Relaxed structures from a DFT study of P at the Σ3 (111)[1-10] symmetric tilt grain boundary in bcc Mo

They can include metastable forms and reference structures, such as a clean host or a free molecule. Learned potentials proposed many of the starting structures, and made any amorphous part.

A periodic cell (120 Mo and 1 P atoms), relaxed in r2SCAN with the first 20 atoms held:
121
Lattice="8.9117 0 0 4.4559 7.7178 0 0 0 27.8113" pbc="T T T"
Mo 3.343 1.931 0.007
Mo 7.799 1.931 0.007
Mo 5.571 5.79 0.007
Mo 10.027 5.79 0.007
Mo 1.059 0.777 1.217
Mo 5.514 0.777 1.217
Mo 3.287 4.636 1.217
Mo 7.742 4.636 1.217
Mo 5.517 3.34 1.918
Mo 9.973 3.34 1.918
Mo 7.745 7.199 1.918
Mo 12.201 7.199 1.918
Mo 5.622 3.091 25.906
Mo 10.078 3.091 25.906
Mo 7.85 6.95 25.906
Mo 12.306 6.95 25.906
Mo 1.17 0.511 26.603
Mo 5.626 0.511 26.603
Mo 3.398 4.37 26.603
Mo 7.854 4.37 26.603
Mo 3.29 2.058 2.843
Mo 7.743 2.058 2.842
Mo 5.517 5.916 2.842
Mo 9.972 5.916 2.842
Mo 1.067 0.761 3.772
Mo 5.523 0.76 3.775
Mo 3.295 4.619 3.775
Mo 7.751 4.619 3.775
Mo 5.522 3.335 4.655
Mo 9.978 3.338 4.652
Mo 7.753 7.193 4.652
Mo 12.203 7.193 4.652
Mo 3.298 2.044 5.553
Mo 7.75 2.044 5.553
Mo 5.524 5.899 5.552
Mo 9.98 5.902 5.551
Mo 1.071 0.753 6.456
Mo 5.527 0.752 6.472
Mo 3.299 4.612 6.471
Mo 7.756 4.612 6.472
Mo 5.53 3.322 7.38
Mo 9.986 3.331 7.369
Mo 7.764 7.177 7.368
Mo 12.207 7.177 7.369
Mo 3.308 2.035 8.279
Mo 7.756 2.035 8.279
Mo 5.532 5.886 8.278
Mo 9.988 5.891 8.293
Mo 1.078 0.743 9.097
Mo 5.535 0.734 9.198
Mo 3.301 4.6 9.197
Mo 7.768 4.6 9.197
Mo 5.539 3.302 10.082
Mo 9.993 3.321 10.069
Mo 7.777 7.157 10.065
Mo 12.209 7.157 10.067
Mo 3.342 2.036 10.985
Mo 7.737 2.035 10.988
Mo 5.539 5.837 10.978
Mo 9.996 5.874 11.051
Mo 1.083 0.731 11.673
Mo 5.544 0.721 11.968
Mo 3.319 4.575 11.963
Mo 7.769 4.575 11.965
Mo 5.545 3.287 12.681
Mo 10.003 3.293 12.683
Mo 7.778 7.139 12.658
Mo 12.226 7.138 12.669
P 1.113 0.644 13.911
Mo 3.34 1.925 13.916
Mo 7.807 1.929 13.914
Mo 5.576 5.793 13.907
Mo 10.031 5.789 13.913
Mo 5.605 3.143 15.14
Mo 7.842 7.002 15.14
Mo 10.06 3.152 15.166
Mo 12.283 7.005 15.151
Mo 5.609 0.574 15.86
Mo 3.384 4.428 15.856
Mo 7.832 4.427 15.857
Mo 1.16 0.558 16.149
Mo 3.417 1.863 16.841
Mo 7.807 1.864 16.844
Mo 5.613 5.67 16.833
Mo 10.069 5.707 16.773
Mo 5.613 3.131 17.74
Mo 10.07 3.142 17.757
Mo 7.856 6.98 17.754
Mo 12.285 6.982 17.756
Mo 5.616 0.543 18.627
Mo 3.384 4.412 18.625
Mo 7.848 4.412 18.625
Mo 1.162 0.546 18.726
Mo 3.394 1.835 19.545
Mo 7.841 1.836 19.545
Mo 5.619 5.687 19.543
Mo 10.074 5.691 19.53
Mo 5.619 3.113 20.442
Mo 10.075 3.121 20.454
Mo 7.855 6.967 20.453
Mo 12.296 6.967 20.454
Mo 1.165 0.534 21.366
Mo 5.62 0.533 21.35
Mo 3.393 4.394 21.35
Mo 7.849 4.394 21.35
Mo 3.397 1.814 22.269
Mo 7.848 1.814 22.269
Mo 5.622 5.669 22.269
Mo 10.078 5.672 22.27
Mo 5.623 3.095 23.168
Mo 10.08 3.098 23.171
Mo 7.854 6.953 23.171
Mo 12.305 6.953 23.171
Mo 5.622 0.526 24.048
Mo 3.394 4.385 24.048
Mo 7.85 4.385 24.048
Mo 1.166 0.526 24.05
Mo 3.398 1.8 24.98
Mo 7.853 1.8 24.98
Mo 5.626 5.657 24.98
Mo 10.082 5.658 24.981

A periodic cell (119 Mo and 1 P atoms), relaxed in r2SCAN with the first 20 atoms held:
120
Lattice="8.9117 0 0 4.4559 7.7178 0 0 0 27.8113" pbc="T T T"
Mo 3.343 1.931 0.007
Mo 7.799 1.931 0.007
Mo 5.571 5.79 0.007
Mo 10.027 5.79 0.007
Mo 1.059 0.777 1.217
Mo 5.514 0.777 1.217
Mo 3.287 4.636 1.217
Mo 7.742 4.636 1.217
Mo 5.517 3.34 1.918
Mo 9.973 3.34 1.918
Mo 7.745 7.199 1.918
Mo 12.201 7.199 1.918
Mo 5.622 3.091 25.906
Mo 10.078 3.091 25.906
Mo 7.85 6.95 25.906
Mo 12.306 6.95 25.906
Mo 1.17 0.511 26.603
Mo 5.626 0.511 26.603
Mo 3.398 4.37 26.603
Mo 7.854 4.37 26.603
Mo 3.286 2.068 2.865
Mo 7.742 2.068 2.865
Mo 5.514 5.928 2.864
Mo 9.97 5.927 2.865
Mo 1.063 0.778 3.798
Mo 5.518 0.778 3.797
Mo 3.291 4.637 3.796
Mo 7.748 4.638 3.796
Mo 5.516 3.362 4.691
Mo 9.972 3.361 4.693
Mo 7.744 7.218 4.691
Mo 12.201 7.218 4.692
Mo 3.29 2.075 5.596
Mo 7.744 2.075 5.596
Mo 5.516 5.931 5.598
Mo 9.973 5.933 5.599
Mo 1.062 0.792 6.52
Mo 5.519 0.793 6.518
Mo 3.29 4.648 6.522
Mo 7.746 4.648 6.521
Mo 5.519 3.365 7.438
Mo 9.975 3.366 7.429
Mo 7.746 7.228 7.43
Mo 12.204 7.229 7.432
Mo 3.297 2.087 8.358
Mo 7.743 2.086 8.359
Mo 5.519 5.94 8.354
Mo 9.976 5.944 8.351
Mo 1.065 0.802 9.263
Mo 5.519 0.806 9.258
Mo 3.296 4.658 9.258
Mo 7.743 4.66 9.256
Mo 9.98 3.37 10.144
Mo 7.748 7.22 10.138
Mo 12.209 7.218 10.141
Mo 5.521 3.38 10.182
Mo 3.323 2.117 11.097
Mo 7.721 2.116 11.09
Mo 5.521 5.927 11.092
Mo 9.98 5.949 11.079
Mo 1.071 0.799 12.003
Mo 5.525 0.803 11.996
Mo 3.305 4.651 12.071
Mo 7.749 4.655 12.053
Mo 9.97 3.349 12.699
Mo 7.753 7.26 12.71
Mo 12.209 7.268 12.708
Mo 5.536 3.385 12.952
Mo 3.375 1.929 13.916
Mo 7.747 1.938 13.914
Mo 10.028 5.777 13.942
Mo 5.567 5.887 13.867
Mo 10.075 3.076 15.111
Mo 7.86 6.886 15.116
Mo 12.278 6.888 15.114
P 5.605 2.887 15.276
Mo 1.158 0.502 15.775
Mo 5.617 0.467 15.813
Mo 3.46 4.313 15.757
Mo 7.778 4.308 15.757
Mo 3.407 1.765 16.717
Mo 7.833 1.769 16.714
Mo 5.62 5.628 16.719
Mo 10.074 5.599 16.767
Mo 5.621 3.054 17.709
Mo 10.076 3.068 17.673
Mo 7.84 6.912 17.675
Mo 12.308 6.912 17.675
Mo 1.165 0.49 18.533
Mo 5.623 0.47 18.574
Mo 3.393 4.341 18.562
Mo 7.851 4.341 18.564
Mo 3.393 1.772 19.469
Mo 7.851 1.772 19.469
Mo 5.622 5.634 19.468
Mo 10.078 5.632 19.468
Mo 5.622 3.062 20.405
Mo 10.079 3.061 20.389
Mo 7.845 6.924 20.389
Mo 12.311 6.922 20.389
Mo 1.167 0.491 21.298
Mo 5.624 0.494 21.305
Mo 3.397 4.35 21.302
Mo 7.85 4.35 21.302
Mo 3.398 1.781 22.221
Mo 7.852 1.781 22.22
Mo 5.624 5.638 22.223
Mo 10.08 5.639 22.22
Mo 5.625 3.07 23.137
Mo 10.081 3.069 23.129
Mo 7.853 6.929 23.128
Mo 12.309 6.929 23.128
Mo 1.167 0.508 24.025
Mo 5.623 0.508 24.026
Mo 3.395 4.367 24.027
Mo 7.851 4.367 24.027
Mo 3.397 1.787 24.96
Mo 7.856 1.787 24.96
Mo 5.627 5.649 24.959
Mo 10.081 5.647 24.957

A periodic cell (119 Mo and 1 P atoms), relaxed in r2SCAN with the first 20 atoms held:
120
Lattice="8.9117 0 0 4.4559 7.7178 0 0 0 27.8113" pbc="T T T"
Mo 3.343 1.931 0.007
Mo 7.799 1.931 0.007
Mo 5.571 5.79 0.007
Mo 10.027 5.79 0.007
Mo 1.059 0.777 1.217
Mo 5.514 0.777 1.217
Mo 3.287 4.636 1.217
Mo 7.742 4.636 1.217
Mo 5.517 3.34 1.918
Mo 9.973 3.34 1.918
Mo 7.745 7.199 1.918
Mo 12.201 7.199 1.918
Mo 5.622 3.091 25.906
Mo 10.078 3.091 25.906
Mo 7.85 6.95 25.906
Mo 12.306 6.95 25.906
Mo 1.17 0.511 26.603
Mo 5.626 0.511 26.603
Mo 3.398 4.37 26.603
Mo 7.854 4.37 26.603
Mo 3.278 2.064 2.862
Mo 7.738 2.063 2.861
Mo 5.508 5.926 2.864
Mo 9.964 5.924 2.866
Mo 1.053 0.771 3.797
Mo 5.508 0.771 3.796
Mo 3.281 4.631 3.797
Mo 7.736 4.632 3.796
Mo 5.502 3.351 4.683
Mo 9.958 3.351 4.693
Mo 7.729 7.211 4.694
Mo 12.187 7.212 4.694
Mo 3.271 2.064 5.599
Mo 7.725 2.065 5.598
Mo 5.499 5.922 5.601
Mo 9.954 5.923 5.601
Mo 1.04 0.778 6.524
Mo 5.495 0.781 6.52
Mo 3.269 4.636 6.517
Mo 7.721 4.636 6.519
Mo 9.947 3.347 7.433
Mo 5.492 3.351 7.416
Mo 7.72 7.212 7.433
Mo 12.178 7.215 7.433
Mo 3.259 2.067 8.353
Mo 7.718 2.066 8.354
Mo 5.488 5.927 8.351
Mo 9.943 5.926 8.352
Mo 3.247 4.646 9.248
Mo 1.033 0.776 9.289
Mo 5.484 0.78 9.261
Mo 7.712 4.64 9.258
Mo 9.933 3.343 10.147
Mo 5.483 3.35 10.109
Mo 7.72 7.203 10.148
Mo 12.166 7.212 10.146
Mo 3.261 2.077 11.106
Mo 7.711 2.064 11.105
Mo 5.477 5.912 11.108
Mo 9.917 5.932 11.053
Mo 1.038 0.759 12.046
Mo 3.247 4.635 12.008
Mo 5.491 0.845 12.061
Mo 7.651 4.594 12.061
P 5.35 3.414 12.539
Mo 9.924 3.373 12.705
Mo 7.732 7.192 12.707
Mo 12.13 7.192 12.709
Mo 3.352 1.941 13.909
Mo 5.554 5.727 13.913
Mo 10.019 5.791 13.878
Mo 7.875 1.873 13.955
Mo 5.674 3.086 14.872
Mo 10.135 3.061 15.112
Mo 7.853 6.931 15.12
Mo 12.376 6.915 15.117
Mo 5.655 0.514 15.743
Mo 1.201 0.508 15.826
Mo 3.43 4.361 15.825
Mo 7.882 4.36 15.776
Mo 3.467 1.796 16.723
Mo 7.863 1.796 16.731
Mo 5.663 5.608 16.735
Mo 10.112 5.648 16.741
Mo 5.66 3.069 17.64
Mo 10.101 3.08 17.686
Mo 7.882 6.938 17.678
Mo 12.329 6.944 17.682
Mo 1.199 0.501 18.561
Mo 5.653 0.504 18.565
Mo 3.428 4.355 18.564
Mo 7.879 4.355 18.566
Mo 3.426 1.794 19.464
Mo 7.872 1.792 19.468
Mo 5.648 5.644 19.464
Mo 10.105 5.649 19.471
Mo 5.645 3.077 20.383
Mo 10.103 3.074 20.392
Mo 7.872 6.935 20.392
Mo 12.333 6.934 20.391
Mo 1.187 0.503 21.302
Mo 5.642 0.504 21.3
Mo 3.416 4.362 21.303
Mo 7.869 4.363 21.301
Mo 3.414 1.789 22.225
Mo 7.866 1.789 22.225
Mo 5.64 5.645 22.226
Mo 10.096 5.647 22.224
Mo 5.638 3.076 23.133
Mo 10.092 3.076 23.132
Mo 7.866 6.935 23.129
Mo 12.321 6.936 23.131
Mo 1.177 0.513 24.024
Mo 5.632 0.512 24.027
Mo 3.404 4.372 24.026
Mo 7.861 4.372 24.027
Mo 3.403 1.791 24.958
Mo 7.859 1.791 24.959
Mo 5.631 5.651 24.957
Mo 10.087 5.65 24.957

A periodic cell (120 Mo and 1 P atoms), relaxed in r2SCAN with the first 20 atoms held:
121
Lattice="8.9117 0 0 4.4559 7.7178 0 0 0 27.8113" pbc="T T T"
Mo 3.343 1.931 0.007
Mo 7.799 1.931 0.007
Mo 5.571 5.79 0.007
Mo 10.027 5.79 0.007
Mo 1.059 0.777 1.217
Mo 5.514 0.777 1.217
Mo 3.287 4.636 1.217
Mo 7.742 4.636 1.217
Mo 5.517 3.34 1.918
Mo 9.973 3.34 1.918
Mo 7.745 7.199 1.918
Mo 12.201 7.199 1.918
Mo 5.622 3.091 25.906
Mo 10.078 3.091 25.906
Mo 7.85 6.95 25.906
Mo 12.306 6.95 25.906
Mo 1.17 0.511 26.603
Mo 5.626 0.511 26.603
Mo 3.398 4.37 26.603
Mo 7.854 4.37 26.603
Mo 3.288 2.062 2.844
Mo 7.745 2.062 2.843
Mo 5.517 5.922 2.843
Mo 9.972 5.921 2.843
Mo 1.067 0.767 3.777
Mo 5.523 0.767 3.776
Mo 3.295 4.627 3.771
Mo 7.751 4.627 3.776
Mo 5.522 3.346 4.652
Mo 9.977 3.346 4.652
Mo 7.75 7.204 4.653
Mo 12.206 7.205 4.652
Mo 3.296 2.055 5.554
Mo 7.752 2.055 5.553
Mo 5.524 5.914 5.555
Mo 9.98 5.914 5.554
Mo 1.072 0.768 6.469
Mo 5.528 0.768 6.468
Mo 3.299 4.627 6.468
Mo 7.755 4.626 6.469
Mo 5.536 3.337 7.37
Mo 9.98 3.337 7.37
Mo 7.758 7.2 7.37
Mo 12.213 7.205 7.37
Mo 3.304 2.051 8.281
Mo 7.761 2.053 8.281
Mo 5.534 5.914 8.28
Mo 9.985 5.914 8.28
Mo 1.076 0.766 9.192
Mo 5.535 0.766 9.191
Mo 3.305 4.622 9.154
Mo 7.762 4.622 9.187
Mo 5.543 3.328 10.074
Mo 9.988 3.327 10.076
Mo 7.765 7.192 10.065
Mo 12.221 7.195 10.071
Mo 3.311 2.05 10.987
Mo 7.768 2.051 11.007
Mo 5.542 5.909 10.985
Mo 9.99 5.91 10.988
Mo 3.314 4.611 11.789
Mo 1.079 0.763 11.92
Mo 5.549 0.762 11.919
Mo 7.771 4.601 11.914
Mo 5.573 3.322 12.696
Mo 9.976 3.326 12.706
Mo 7.768 7.193 12.653
Mo 12.226 7.203 12.682
Mo 3.34 1.908 13.8
Mo 5.628 5.87 13.789
Mo 9.966 5.868 13.8
Mo 7.795 1.969 13.907
Mo 3.339 4.623 14.338
Mo 7.829 6.962 15.134
Mo 5.559 3.117 15.189
Mo 10.082 3.109 15.193
Mo 12.286 7.125 15.163
Mo 1.176 0.54 15.845
Mo 5.579 0.544 15.841
Mo 7.83 4.406 15.812
P 3.393 4.151 16.534
Mo 10.13 5.649 16.746
Mo 3.38 1.729 16.843
Mo 7.834 1.847 16.777
Mo 5.55 5.653 16.757
Mo 7.839 6.92 17.716
Mo 12.295 6.983 17.721
Mo 5.627 3.083 17.752
Mo 10.052 3.083 17.751
Mo 1.155 0.504 18.617
Mo 5.617 0.502 18.614
Mo 7.843 4.389 18.602
Mo 3.386 4.379 18.81
Mo 7.843 1.805 19.502
Mo 5.633 5.674 19.529
Mo 10.055 5.673 19.527
Mo 3.388 1.763 19.553
Mo 7.845 6.94 20.434
Mo 12.301 6.959 20.449
Mo 5.63 3.078 20.451
Mo 10.06 3.077 20.452
Mo 1.159 0.513 21.342
Mo 5.622 0.513 21.342
Mo 7.847 4.37 21.338
Mo 3.392 4.372 21.398
Mo 3.393 1.792 22.269
Mo 7.848 1.797 22.26
Mo 5.625 5.656 22.265
Mo 10.073 5.656 22.265
Mo 5.626 3.08 23.165
Mo 10.075 3.08 23.165
Mo 7.851 6.939 23.158
Mo 12.306 6.946 23.164
Mo 1.164 0.517 24.045
Mo 5.622 0.517 24.045
Mo 7.849 4.375 24.045
Mo 3.393 4.376 24.056
Mo 3.397 1.793 24.977
Mo 7.853 1.794 24.978
Mo 5.626 5.654 24.975
Mo 10.08 5.654 24.975

A periodic cell (120 Mo and 1 P atoms), relaxed in r2SCAN with the first 20 atoms held:
121
Lattice="8.9117 0 0 4.4559 7.7178 0 0 0 27.8113" pbc="T T T"
Mo 3.343 1.931 0.007
Mo 7.799 1.931 0.007
Mo 5.571 5.79 0.007
Mo 10.027 5.79 0.007
Mo 1.059 0.777 1.217
Mo 5.514 0.777 1.217
Mo 3.287 4.636 1.217
Mo 7.742 4.636 1.217
Mo 5.517 3.34 1.918
Mo 9.973 3.34 1.918
Mo 7.745 7.199 1.918
Mo 12.201 7.199 1.918
Mo 5.622 3.091 25.906
Mo 10.078 3.091 25.906
Mo 7.85 6.95 25.906
Mo 12.306 6.95 25.906
Mo 1.17 0.511 26.603
Mo 5.626 0.511 26.603
Mo 3.398 4.37 26.603
Mo 7.854 4.37 26.603
Mo 3.282 2.061 2.847
Mo 7.74 2.061 2.847
Mo 5.511 5.92 2.845
Mo 9.967 5.918 2.847
Mo 1.057 0.764 3.778
Mo 5.513 0.765 3.766
Mo 3.285 4.625 3.778
Mo 7.74 4.625 3.778
Mo 5.509 3.348 4.657
Mo 9.963 3.343 4.664
Mo 7.733 7.199 4.658
Mo 12.196 7.199 4.659
Mo 3.276 2.054 5.552
Mo 7.738 2.054 5.556
Mo 5.507 5.909 5.561
Mo 9.962 5.906 5.557
Mo 5.507 0.765 6.423
Mo 1.047 0.758 6.479
Mo 3.28 4.625 6.48
Mo 7.733 4.622 6.484
Mo 5.504 3.349 7.371
Mo 9.957 3.335 7.388
Mo 7.718 7.185 7.37
Mo 12.2 7.185 7.373
Mo 3.242 2.065 8.269
Mo 7.751 2.055 8.294
Mo 5.505 5.903 8.321
Mo 9.96 5.882 8.294
Mo 5.506 0.751 9.011
Mo 1.034 0.755 9.207
Mo 3.263 4.621 9.209
Mo 7.743 4.608 9.22
Mo 5.503 3.34 10.07
Mo 9.932 3.337 10.106
Mo 7.715 7.172 10.072
Mo 12.212 7.163 10.101
Mo 3.21 2.066 10.98
Mo 5.531 5.865 11.047
Mo 7.693 1.992 11.06
Mo 9.975 5.955 11.079
P 5.322 0.873 11.286
Mo 1.069 0.752 11.973
Mo 3.278 4.562 11.983
Mo 7.745 4.58 12.012
Mo 5.495 3.253 12.634
Mo 7.741 7.174 12.628
Mo 9.964 3.301 12.687
Mo 12.323 7.084 12.66
Mo 5.668 0.574 13.485
Mo 5.598 5.759 13.92
Mo 3.317 1.932 14.023
Mo 7.895 1.935 14.037
Mo 10.058 5.692 14.022
Mo 5.647 3.152 15.128
Mo 7.854 6.962 15.112
Mo 12.335 6.972 15.142
Mo 10.095 3.115 15.17
Mo 1.184 0.537 15.902
Mo 3.417 4.41 15.904
Mo 7.855 4.414 15.911
Mo 5.636 0.548 16.035
Mo 3.412 1.828 16.835
Mo 7.869 1.832 16.839
Mo 5.642 5.688 16.815
Mo 10.093 5.683 16.834
Mo 5.634 3.123 17.749
Mo 7.857 6.974 17.746
Mo 10.093 3.114 17.759
Mo 12.324 6.973 17.752
Mo 1.182 0.535 18.631
Mo 3.41 4.396 18.632
Mo 7.864 4.397 18.635
Mo 5.635 0.537 18.67
Mo 3.407 1.823 19.543
Mo 7.865 1.824 19.543
Mo 5.636 5.68 19.542
Mo 10.091 5.677 19.541
Mo 5.634 3.11 20.453
Mo 10.09 3.103 20.452
Mo 7.856 6.959 20.452
Mo 12.324 6.959 20.453
Mo 1.177 0.526 21.353
Mo 5.633 0.525 21.354
Mo 3.405 4.386 21.354
Mo 7.861 4.386 21.355
Mo 3.405 1.806 22.267
Mo 7.86 1.806 22.268
Mo 5.633 5.666 22.27
Mo 10.088 5.666 22.268
Mo 5.632 3.091 23.171
Mo 10.088 3.09 23.169
Mo 7.859 6.95 23.171
Mo 12.315 6.95 23.17
Mo 1.172 0.524 24.047
Mo 3.4 4.381 24.046
Mo 7.856 4.381 24.047
Mo 5.628 0.524 24.051
Mo 3.401 1.798 24.979
Mo 7.858 1.798 24.979
Mo 5.629 5.656 24.979
Mo 10.085 5.655 24.979

A periodic cell (119 Mo and 1 P atoms), relaxed in r2SCAN with the first 20 atoms held:
120
Lattice="8.9117 0 0 4.4559 7.7178 0 0 0 27.8113" pbc="T T T"
Mo 3.343 1.931 0.007
Mo 7.799 1.931 0.007
Mo 5.571 5.79 0.007
Mo 10.027 5.79 0.007
Mo 1.059 0.777 1.217
Mo 5.514 0.777 1.217
Mo 3.287 4.636 1.217
Mo 7.742 4.636 1.217
Mo 5.517 3.34 1.918
Mo 9.973 3.34 1.918
Mo 7.745 7.199 1.918
Mo 12.201 7.199 1.918
Mo 5.622 3.091 25.906
Mo 10.078 3.091 25.906
Mo 7.85 6.95 25.906
Mo 12.306 6.95 25.906
Mo 1.17 0.511 26.603
Mo 5.626 0.511 26.603
Mo 3.398 4.37 26.603
Mo 7.854 4.37 26.603
Mo 3.286 2.061 2.855
Mo 7.742 2.061 2.855
Mo 5.514 5.921 2.856
Mo 9.97 5.92 2.855
Mo 1.063 0.765 3.791
Mo 5.519 0.765 3.791
Mo 3.291 4.625 3.791
Mo 7.747 4.624 3.791
Mo 5.516 3.343 4.675
Mo 9.972 3.343 4.675
Mo 7.744 7.202 4.676
Mo 12.2 7.202 4.676
Mo 3.287 2.053 5.583
Mo 7.746 2.052 5.583
Mo 5.516 5.912 5.583
Mo 9.972 5.91 5.581
Mo 1.062 0.764 6.502
Mo 5.518 0.763 6.5
Mo 3.289 4.623 6.499
Mo 7.747 4.623 6.499
Mo 5.519 3.335 7.407
Mo 9.975 3.334 7.413
Mo 7.746 7.195 7.41
Mo 12.203 7.195 7.411
Mo 3.292 2.049 8.326
Mo 7.746 2.049 8.326
Mo 5.519 5.907 8.326
Mo 9.975 5.906 8.328
Mo 1.063 0.759 9.249
Mo 5.519 0.758 9.229
Mo 3.291 4.619 9.23
Mo 7.746 4.619 9.23
Mo 5.521 3.326 10.109
Mo 9.978 3.316 10.13
Mo 7.744 7.186 10.125
Mo 12.211 7.186 10.128
Mo 3.283 2.035 11.056
Mo 7.756 2.036 11.054
Mo 5.521 5.916 11.06
Mo 9.978 5.897 11.051
Mo 5.525 0.741 11.942
Mo 3.295 4.606 11.947
Mo 7.754 4.605 11.946
Mo 1.069 0.745 12.011
Mo 5.518 3.329 12.716
Mo 9.978 3.353 12.769
Mo 7.794 7.155 12.75
Mo 12.169 7.158 12.761
Mo 3.402 1.972 13.829
Mo 7.717 1.983 13.826
Mo 5.569 5.755 13.843
Mo 10.024 5.799 13.856
Mo 10.067 2.932 15.169
Mo 5.614 3.127 15.156
Mo 7.69 7.076 15.189
Mo 12.453 7.082 15.184
Mo 5.619 0.513 15.723
Mo 3.353 4.424 15.712
Mo 7.882 4.423 15.717
P 1.167 0.527 16.211
Mo 10.078 5.681 16.649
Mo 3.398 1.823 16.783
Mo 7.848 1.823 16.775
Mo 5.623 5.669 16.796
Mo 5.622 3.11 17.684
Mo 10.079 3.12 17.695
Mo 7.865 6.955 17.709
Mo 12.293 6.957 17.704
Mo 5.625 0.52 18.571
Mo 3.389 4.39 18.573
Mo 7.862 4.389 18.573
Mo 1.168 0.528 18.676
Mo 10.081 5.672 19.448
Mo 3.41 1.822 19.492
Mo 7.84 1.821 19.49
Mo 5.624 5.657 19.495
Mo 5.625 3.095 20.398
Mo 10.081 3.1 20.413
Mo 7.858 6.951 20.416
Mo 12.304 6.951 20.415
Mo 1.171 0.519 21.338
Mo 5.625 0.517 21.306
Mo 3.393 4.381 21.307
Mo 7.858 4.381 21.307
Mo 3.401 1.803 22.236
Mo 7.852 1.802 22.235
Mo 5.626 5.658 22.236
Mo 10.082 5.661 22.227
Mo 5.627 3.087 23.127
Mo 10.082 3.089 23.134
Mo 7.856 6.945 23.134
Mo 12.308 6.946 23.134
Mo 1.168 0.521 24.038
Mo 5.624 0.518 24.033
Mo 3.394 4.381 24.033
Mo 7.854 4.38 24.033
Mo 3.4 1.797 24.96
Mo 7.854 1.797 24.96
Mo 5.627 5.654 24.961
Mo 10.083 5.654 24.963

A periodic cell (119 Mo and 1 P atoms), relaxed in r2SCAN with the first 20 atoms held:
120
Lattice="8.9117 0 0 4.4559 7.7178 0 0 0 27.8113" pbc="T T T"
Mo 3.343 1.931 0.007
Mo 7.799 1.931 0.007
Mo 5.571 5.79 0.007
Mo 10.027 5.79 0.007
Mo 1.059 0.777 1.217
Mo 5.514 0.777 1.217
Mo 3.287 4.636 1.217
Mo 7.742 4.636 1.217
Mo 5.517 3.34 1.918
Mo 9.973 3.34 1.918
Mo 7.745 7.199 1.918
Mo 12.201 7.199 1.918
Mo 5.622 3.091 25.906
Mo 10.078 3.091 25.906
Mo 7.85 6.95 25.906
Mo 12.306 6.95 25.906
Mo 1.17 0.511 26.603
Mo 5.626 0.511 26.603
Mo 3.398 4.37 26.603
Mo 7.854 4.37 26.603
Mo 3.284 2.075 2.863
Mo 7.74 2.075 2.859
Mo 5.513 5.935 2.861
Mo 9.968 5.934 2.86
Mo 1.06 0.79 3.792
Mo 5.516 0.79 3.792
Mo 3.288 4.651 3.793
Mo 7.744 4.65 3.792
Mo 5.514 3.376 4.683
Mo 9.967 3.377 4.683
Mo 7.741 7.234 4.685
Mo 12.196 7.236 4.681
Mo 3.284 2.097 5.585
Mo 7.74 2.093 5.589
Mo 5.51 5.954 5.588
Mo 9.969 5.954 5.588
Mo 1.06 0.817 6.509
Mo 5.509 0.818 6.509
Mo 3.285 4.675 6.506
Mo 7.739 4.677 6.512
Mo 5.512 3.399 7.417
Mo 9.968 3.398 7.417
Mo 7.74 7.257 7.416
Mo 12.195 7.256 7.425
Mo 3.284 2.119 8.332
Mo 7.74 2.116 8.33
Mo 5.512 5.981 8.336
Mo 9.966 5.981 8.335
Mo 1.06 0.841 9.247
Mo 3.283 4.697 9.248
Mo 7.739 4.698 9.243
Mo 5.505 0.841 9.25
Mo 5.537 3.413 10.12
Mo 9.947 3.415 10.121
Mo 7.743 7.258 10.149
Mo 12.193 7.275 10.133
Mo 7.738 2.143 11.075
Mo 3.283 2.15 11.074
Mo 5.524 6.001 11.068
Mo 9.954 6.003 11.071
Mo 1.039 0.837 11.992
Mo 5.524 0.84 12.015
Mo 3.287 4.714 11.955
Mo 7.751 4.721 12.053
Mo 5.507 3.427 12.69
Mo 9.979 3.419 12.696
Mo 12.197 7.261 12.705
Mo 7.735 7.355 12.715
P 3.336 2.261 13.695
Mo 7.795 1.892 13.916
Mo 5.544 5.814 13.923
Mo 10.055 5.807 13.924
Mo 5.602 2.976 15.117
Mo 10.099 2.977 15.122
Mo 7.854 6.82 15.112
Mo 12.306 6.863 15.118
Mo 1.176 0.422 15.842
Mo 3.396 4.284 15.807
Mo 7.848 4.295 15.774
Mo 5.624 0.42 15.852
Mo 3.401 1.691 16.738
Mo 7.855 1.719 16.756
Mo 5.621 5.563 16.756
Mo 10.088 5.561 16.759
Mo 5.638 3.025 17.691
Mo 10.067 3.023 17.688
Mo 7.852 6.85 17.696
Mo 12.311 6.87 17.69
Mo 1.171 0.44 18.58
Mo 5.628 0.439 18.581
Mo 3.399 4.293 18.573
Mo 7.855 4.297 18.58
Mo 3.399 1.737 19.467
Mo 7.855 1.734 19.49
Mo 5.624 5.596 19.491
Mo 10.086 5.596 19.49
Mo 5.627 3.029 20.403
Mo 10.082 3.029 20.403
Mo 7.855 6.887 20.402
Mo 12.311 6.887 20.399
Mo 1.177 0.469 21.311
Mo 5.62 0.468 21.312
Mo 3.399 4.315 21.311
Mo 7.855 4.322 21.311
Mo 3.4 1.754 22.235
Mo 7.855 1.755 22.233
Mo 5.627 5.616 22.233
Mo 10.084 5.616 22.233
Mo 5.628 3.052 23.138
Mo 10.083 3.052 23.138
Mo 7.855 6.909 23.139
Mo 12.312 6.91 23.136
Mo 1.168 0.493 24.03
Mo 5.626 0.493 24.03
Mo 3.397 4.353 24.03
Mo 7.853 4.352 24.03
Mo 3.399 1.781 24.96
Mo 7.855 1.78 24.962
Mo 5.627 5.641 24.962
Mo 10.084 5.641 24.962
